Relaxed structures: Pnma GeS(100) on R-3m CuAlO2(01-12)

5 cells of GeS(100) on 5 of CuAlO2(01-12), with [011] along [01-1-1]; the film is strained by +3.3% and +1.6% in the plane and −1.2% along its normal. The learned potential PET-MAD placed the film on the substrate, for up to three pairs of terminations. DFT then relaxed up to 6 Å on each side of the interface, with the rest of the substrate held and the rest of the film rigid, and the same atoms of each slab alone.

The interface (40 Al, 40 Cu, 50 Ge, 80 O and 50 S atoms), relaxed in r2SCAN+rVV10:
260
Lattice="0 5.8806 0 -14.1716 0 0 0 0 57.6" pbc="T T F"
O -12.755 2.818 7.094
O -9.921 2.818 7.094
O -7.087 2.818 7.094
O -4.253 2.818 7.094
O -1.418 2.818 7.094
Cu -12.754 1.032 7.582
Cu -9.92 1.032 7.582
Cu -7.086 1.032 7.582
Cu -4.251 1.032 7.582
Cu -1.417 1.032 7.582
Al -11.338 3.791 7.658
Al -8.504 3.791 7.658
Al -5.669 3.791 7.658
Al -2.835 3.791 7.658
Al -0.001 3.791 7.658
O -12.755 5.087 8.003
O -9.921 5.087 8.003
O -7.087 5.087 8.003
O -4.252 5.087 8.003
O -1.418 5.087 8.003
O -11.338 3.541 9.491
O -8.504 3.541 9.491
O -5.67 3.541 9.491
O -2.835 3.541 9.491
O -0.001 3.541 9.491
Al -12.755 4.711 9.933
Al -9.921 4.711 9.933
Al -7.087 4.711 9.933
Al -4.253 4.711 9.933
Al -1.418 4.711 9.933
Cu -11.336 1.752 9.963
Cu -8.502 1.752 9.963
Cu -5.668 1.752 9.963
Cu -2.833 1.752 9.963
Cu 0.001 1.752 9.963
O -11.338 5.853 10.441
O -8.503 5.853 10.441
O -5.669 5.853 10.441
O -2.835 5.853 10.441
O 0 5.853 10.441
O -12.755 4.255 11.789
O -9.92 4.255 11.789
O -7.086 4.255 11.789
O -4.252 4.255 11.789
O -1.417 4.255 11.789
Cu -12.754 2.466 12.299
Cu -9.92 2.466 12.299
Cu -7.086 2.466 12.299
Cu -4.252 2.466 12.299
Cu -1.417 2.466 12.299
Al -11.337 5.406 12.299
Al -8.503 5.406 12.299
Al -5.669 5.406 12.299
Al -2.834 5.406 12.299
Al 0 5.406 12.299
O -12.754 0.677 12.817
O -9.92 0.677 12.817
O -7.086 0.677 12.817
O -4.252 0.677 12.817
O -1.417 0.677 12.817
O -11.337 4.937 14.138
O -8.503 4.937 14.138
O -5.669 4.937 14.138
O -2.834 4.937 14.138
O 0 4.937 14.138
Al -12.754 0.208 14.656
Al -9.92 0.208 14.656
Al -7.086 0.208 14.656
Al -4.252 0.208 14.656
Al -1.417 0.208 14.656
Cu -11.337 3.148 14.656
Cu -8.503 3.148 14.656
Cu -5.669 3.148 14.656
Cu -2.834 3.148 14.656
Cu 0 3.148 14.656
O -11.337 1.36 15.174
O -8.503 1.36 15.174
O -5.669 1.36 15.174
O -2.834 1.36 15.174
O 0 1.36 15.174
O -12.754 5.62 16.496
O -9.92 5.62 16.496
O -7.086 5.62 16.496
O -4.252 5.62 16.496
O -1.417 5.62 16.496
Al -11.337 0.891 17.014
Al -8.503 0.891 17.014
Al -5.669 0.891 17.014
Al -2.834 0.891 17.014
Al 0 0.891 17.014
Cu -12.754 3.832 17.014
Cu -9.92 3.832 17.014
Cu -7.086 3.832 17.014
Cu -4.252 3.832 17.014
Cu -1.417 3.832 17.014
O -12.754 2.043 17.532
O -9.92 2.043 17.532
O -7.086 2.043 17.532
O -4.252 2.043 17.532
O -1.417 2.043 17.532
O -11.337 0.422 18.853
O -8.503 0.422 18.853
O -5.669 0.422 18.853
O -2.834 0.422 18.853
O 0 0.422 18.853
Al -12.754 1.574 19.372
Al -9.92 1.574 19.372
Al -7.086 1.574 19.372
Al -4.252 1.574 19.372
Al -1.417 1.574 19.372
Cu -11.337 4.515 19.372
Cu -8.503 4.515 19.372
Cu -5.669 4.515 19.372
Cu -2.834 4.515 19.372
Cu 0 4.515 19.372
O -11.339 2.724 19.883
O -8.503 2.727 19.883
O -5.668 2.727 19.884
O -2.832 2.726 19.889
O -0.002 2.724 19.889
O -12.754 1.113 21.228
O -9.915 1.129 21.232
O -7.086 1.136 21.239
O -4.255 1.129 21.237
O -1.423 1.114 21.233
Al -11.339 2.262 21.728
Al -8.501 2.284 21.734
Al -5.668 2.282 21.74
Al -2.832 2.271 21.742
Al -0.007 2.255 21.738
Cu -12.758 5.21 21.707
Cu -9.924 5.226 21.692
Cu -7.082 5.235 21.699
Cu -4.251 5.227 21.707
Cu -1.417 5.21 21.721
O -12.758 3.419 22.186
O -9.932 3.441 22.174
O -4.246 3.44 22.189
O -1.413 3.422 22.217
O -7.085 3.45 22.182
O -14.166 1.839 23.646
O -11.326 1.872 23.646
O -8.504 1.927 23.664
O -5.677 1.924 23.678
O -2.846 1.883 23.664
Al -12.758 3.103 24.003
Al -9.92 3.18 23.998
Al -7.093 3.22 24.022
Al -4.253 3.171 24.022
Cu -14.161 0.023 24.092
Cu -11.339 0.055 24.092
Cu -8.529 0.121 24.118
Cu -5.666 0.117 24.106
Cu -2.839 0.069 24.085
Al -1.416 3.124 24.066
O -8.527 4.214 24.505
O -5.657 4.213 24.519
O -14.15 4.114 24.565
O -11.358 4.137 24.558
O -2.832 4.163 24.558
Ge -3.872 5.438 26.828
Ge -9.491 0.584 26.859
Ge -1.071 1.97 26.873
Ge -6.759 2.931 26.983
Ge -12.405 4.5 26.977
S -12.849 2.033 27.061
S -4.351 2.988 27.132
S -7.091 0.514 27.224
S -1.438 5.489 27.227
S -9.985 4.18 27.329
S -4.282 0.062 29.23
S -10.007 1.268 29.187
S -1.478 2.534 29.155
S -7.116 3.502 29.273
S -12.839 4.921 29.362
Ge -12.402 1.423 29.464
Ge -3.901 2.47 29.482
Ge -6.684 0.041 29.56
Ge -9.55 3.621 29.614
Ge -1.084 4.953 29.562
Ge -0.407 1.076 32.147
Ge -6.075 2.252 32.147
Ge -11.744 3.428 32.147
Ge -3.241 4.604 32.147
Ge -8.909 5.781 32.147
S -2.827 1.125 32.456
S -8.496 2.302 32.456
S -14.165 3.478 32.456
S -5.662 4.654 32.456
S -11.33 5.83 32.456
S -14.163 0.538 34.482
S -5.66 1.714 34.482
S -11.329 2.89 34.482
S -2.826 4.066 34.482
S -8.495 5.242 34.482
Ge -11.744 0.489 34.79
Ge -3.241 1.665 34.79
Ge -8.909 2.842 34.79
Ge -0.407 4.018 34.79
Ge -6.075 5.194 34.79
Ge -9.571 0.703 37.347
Ge -1.068 1.879 37.347
Ge -6.736 3.055 37.347
Ge -12.405 4.231 37.347
Ge -3.902 5.407 37.347
S -7.151 0.652 37.652
S -12.819 1.829 37.652
S -4.316 3.005 37.652
S -9.985 4.181 37.652
S -1.482 5.357 37.652
S -4.317 0.062 39.68
S -9.985 1.238 39.68
S -1.482 2.414 39.68
S -7.151 3.591 39.68
S -12.82 4.767 39.68
Ge -6.737 0.112 39.987
Ge -12.405 1.288 39.987
Ge -3.902 2.464 39.987
Ge -9.571 3.64 39.987
Ge -1.068 4.816 39.987
Ge -0.407 1.076 42.543
Ge -6.075 2.252 42.543
Ge -11.744 3.428 42.543
Ge -3.241 4.604 42.543
Ge -8.909 5.781 42.543
S -2.827 1.125 42.851
S -8.496 2.302 42.851
S -14.165 3.478 42.851
S -5.662 4.654 42.851
S -11.33 5.83 42.851
S -14.163 0.538 44.877
S -5.66 1.714 44.877
S -11.329 2.89 44.877
S -2.826 4.066 44.877
S -8.495 5.242 44.877
Ge -11.744 0.489 45.185
Ge -3.241 1.665 45.185
Ge -8.909 2.842 45.185
Ge -0.407 4.018 45.185
Ge -6.075 5.194 45.185
Ge -9.601 0.816 47.828
Ge -1.098 1.992 47.828
Ge -6.767 3.168 47.828
Ge -12.436 4.344 47.828
Ge -3.933 5.52 47.828
S -7.181 0.762 48.137
S -12.85 1.938 48.137
S -4.347 3.114 48.137
S -10.016 4.29 48.137
S -1.513 5.467 48.137
S -4.356 0.19 50.133
S -10.024 1.366 50.133
S -1.522 2.542 50.133
S -7.19 3.718 50.133
S -12.859 4.894 50.133
Ge -6.784 0.24 50.445
Ge -12.453 1.416 50.445
Ge -3.95 2.592 50.445
Ge -9.618 3.769 50.445
Ge -1.115 4.945 50.445

The strained slab of Pnma GeS(100) alone (50 Ge and 50 S atoms), relaxed in r2SCAN+rVV10:
100
Lattice="0 5.8806 0 -14.1716 0 0 0 0 38.4" pbc="T T F"
Ge -9.578 0.753 7.449
Ge -1.074 1.93 7.45
Ge -6.743 3.106 7.45
Ge -12.411 4.282 7.447
Ge -3.908 5.458 7.45
S -7.154 0.706 7.74
S -12.822 1.882 7.739
S -4.319 3.058 7.739
S -9.988 4.234 7.739
S -1.484 5.41 7.74
S -4.31 0.105 9.76
S -9.979 1.281 9.759
S -1.475 2.457 9.761
S -7.145 3.633 9.761
S -12.811 4.809 9.758
Ge -6.733 0.155 10.059
Ge -12.402 1.332 10.057
Ge -3.898 2.508 10.057
Ge -9.568 3.684 10.057
Ge -1.063 4.86 10.059
Ge -0.372 1.024 12.687
Ge -6.04 2.2 12.687
Ge -11.709 3.377 12.687
Ge -3.206 4.553 12.687
Ge -8.874 5.729 12.687
S -2.792 1.074 12.996
S -8.461 2.25 12.996
S -14.13 3.426 12.996
S -5.627 4.602 12.996
S -11.295 5.778 12.996
S -14.128 0.486 15.022
S -5.625 1.662 15.022
S -11.294 2.838 15.022
S -2.791 4.014 15.022
S -8.46 5.19 15.022
Ge -11.709 0.438 15.33
Ge -3.206 1.614 15.33
Ge -8.875 2.79 15.33
Ge -0.372 3.966 15.33
Ge -6.04 5.142 15.33
Ge -9.536 0.651 17.887
Ge -1.033 1.827 17.887
Ge -6.701 3.003 17.887
Ge -12.37 4.179 17.887
Ge -3.867 5.355 17.887
S -7.116 0.601 18.192
S -12.784 1.777 18.192
S -4.282 2.953 18.192
S -9.95 4.129 18.192
S -1.447 5.305 18.192
S -4.282 0.01 20.22
S -9.95 1.186 20.22
S -1.448 2.363 20.22
S -7.116 3.539 20.22
S -12.785 4.715 20.22
Ge -6.702 0.06 20.527
Ge -12.37 1.236 20.527
Ge -3.868 2.412 20.527
Ge -9.536 3.588 20.527
Ge -1.033 4.765 20.527
Ge -0.372 1.024 23.082
Ge -6.04 2.2 23.082
Ge -11.709 3.377 23.082
Ge -3.206 4.553 23.082
Ge -8.874 5.729 23.082
S -2.792 1.074 23.391
S -8.461 2.25 23.391
S -14.13 3.426 23.391
S -5.627 4.602 23.391
S -11.295 5.778 23.391
S -14.128 0.486 25.417
S -5.625 1.662 25.417
S -11.294 2.838 25.417
S -2.791 4.014 25.417
S -8.46 5.19 25.417
Ge -11.709 0.438 25.725
Ge -3.206 1.614 25.725
Ge -8.875 2.79 25.725
Ge -0.372 3.966 25.725
Ge -6.04 5.142 25.725
Ge -9.566 0.764 28.367
Ge -1.063 1.94 28.367
Ge -6.732 3.116 28.367
Ge -12.401 4.292 28.367
Ge -3.898 5.468 28.367
S -7.146 0.71 28.676
S -12.815 1.886 28.676
S -4.312 3.062 28.676
S -9.981 4.239 28.676
S -1.478 5.415 28.676
S -4.321 0.138 30.672
S -9.989 1.314 30.672
S -1.487 2.49 30.672
S -7.155 3.666 30.672
S -12.824 4.843 30.672
Ge -6.749 0.188 30.985
Ge -12.418 1.364 30.985
Ge -3.915 2.541 30.985
Ge -9.584 3.717 30.985
Ge -1.081 4.893 30.985
